Relaxed structures from a DFT study of CFO adsorbed on Rh(111)

They can include metastable forms and reference structures, such as a clean host or a free molecule. Learned potentials proposed many of the starting structures, and made any amorphous part.

A slab (CFORh64), relaxed in rev-vdW-DF2 with the first 32 atoms held:
67
Lattice="10.7803 0 0 -5.3901 9.336 0 0 0 22.5" pbc="T T F"
Rh 0 1.556 6
Rh 2.695 1.556 6
Rh 5.39 1.556 6
Rh 8.085 1.556 6
Rh -1.347 3.89 6
Rh 1.347 3.89 6
Rh 4.043 3.89 6
Rh 6.738 3.89 6
Rh -2.695 6.224 6
Rh 0 6.224 6
Rh 2.695 6.224 6
Rh 5.39 6.224 6
Rh -4.043 8.558 6
Rh -1.348 8.558 6
Rh 1.348 8.558 6
Rh 4.043 8.558 6
Rh 1.347 0.778 8.2
Rh 4.043 0.778 8.2
Rh 6.738 0.778 8.2
Rh 9.433 0.778 8.2
Rh 0 3.112 8.2
Rh 2.695 3.112 8.2
Rh 5.39 3.112 8.2
Rh 8.085 3.112 8.2
Rh -1.347 5.446 8.2
Rh 1.347 5.446 8.2
Rh 4.043 5.446 8.2
Rh 6.738 5.446 8.2
Rh -2.695 7.78 8.2
Rh 0 7.78 8.2
Rh 2.695 7.78 8.2
Rh 5.39 7.78 8.2
Rh 2.688 0.003 10.364
Rh 5.389 0.006 10.362
Rh 8.08 0.015 10.376
Rh 10.771 0.007 10.366
Rh 1.337 2.337 10.367
Rh 4.042 2.338 10.363
Rh 6.736 2.334 10.371
Rh 9.419 2.334 10.369
Rh -0.012 4.667 10.362
Rh 2.695 4.674 10.361
Rh 5.402 4.661 10.398
Rh 8.072 4.663 10.38
Rh -1.355 7.004 10.363
Rh 1.346 7.013 10.365
Rh 4.037 7.01 10.37
Rh 6.732 7.004 10.365
Rh 5.344 1.546 12.52
Rh 0.003 1.56 12.535
Rh 2.682 1.561 12.528
Rh -1.322 3.914 12.516
Rh 1.342 3.899 12.527
Rh 4.014 3.9 12.529
Rh -2.699 6.244 12.527
Rh -0.004 6.232 12.528
Rh 2.684 6.231 12.53
Rh 5.375 6.247 12.532
Rh -4.051 8.565 12.53
Rh -1.359 8.559 12.529
Rh 1.334 8.556 12.529
Rh 4.032 8.57 12.535
Rh 6.715 3.91 12.598
Rh 8.075 1.565 12.664
C 7.666 2.232 14.448
O 7.053 3.296 14.656
F 8.034 1.555 15.552

A slab (CFORh64), relaxed in rev-vdW-DF2 with the first 32 atoms held:
67
Lattice="10.7803 0 0 -5.3901 9.336 0 0 0 22.5" pbc="T T F"
Rh 0 1.556 6
Rh 2.695 1.556 6
Rh 5.39 1.556 6
Rh 8.085 1.556 6
Rh -1.347 3.89 6
Rh 1.347 3.89 6
Rh 4.043 3.89 6
Rh 6.738 3.89 6
Rh -2.695 6.224 6
Rh 0 6.224 6
Rh 2.695 6.224 6
Rh 5.39 6.224 6
Rh -4.043 8.558 6
Rh -1.348 8.558 6
Rh 1.348 8.558 6
Rh 4.043 8.558 6
Rh 1.347 0.778 8.2
Rh 4.043 0.778 8.2
Rh 6.738 0.778 8.2
Rh 9.433 0.778 8.2
Rh 0 3.112 8.2
Rh 2.695 3.112 8.2
Rh 5.39 3.112 8.2
Rh 8.085 3.112 8.2
Rh -1.347 5.446 8.2
Rh 1.347 5.446 8.2
Rh 4.043 5.446 8.2
Rh 6.738 5.446 8.2
Rh -2.695 7.78 8.2
Rh 0 7.78 8.2
Rh 2.695 7.78 8.2
Rh 5.39 7.78 8.2
Rh 2.69 0.001 10.366
Rh 5.384 0.002 10.362
Rh 8.079 0.001 10.363
Rh 10.775 0.005 10.363
Rh -1.347 2.338 10.364
Rh 1.339 2.339 10.361
Rh 4.034 2.337 10.363
Rh 6.735 2.337 10.364
Rh -2.693 4.67 10.364
Rh -0.006 4.66 10.37
Rh 2.683 4.669 10.364
Rh 5.384 4.668 10.37
Rh -4.041 6.999 10.361
Rh -1.339 6.994 10.385
Rh 1.33 6.994 10.387
Rh 4.03 6.999 10.362
Rh -0.008 1.521 12.521
Rh 2.685 1.56 12.534
Rh 5.382 1.565 12.527
Rh 8.074 1.561 12.533
Rh 4.027 3.89 12.531
Rh 6.74 3.888 12.529
Rh -2.727 6.239 12.526
Rh 2.708 6.236 12.525
Rh 5.381 6.222 12.528
Rh -4.055 8.557 12.526
Rh -1.364 8.586 12.529
Rh 1.348 8.581 12.528
Rh 4.036 8.556 12.526
Rh -1.363 3.877 12.622
Rh 1.347 3.876 12.621
Rh -0.01 6.273 12.58
C 0.001 4.278 14.176
O -0.017 5.5 14.541
F -0.002 3.397 15.221
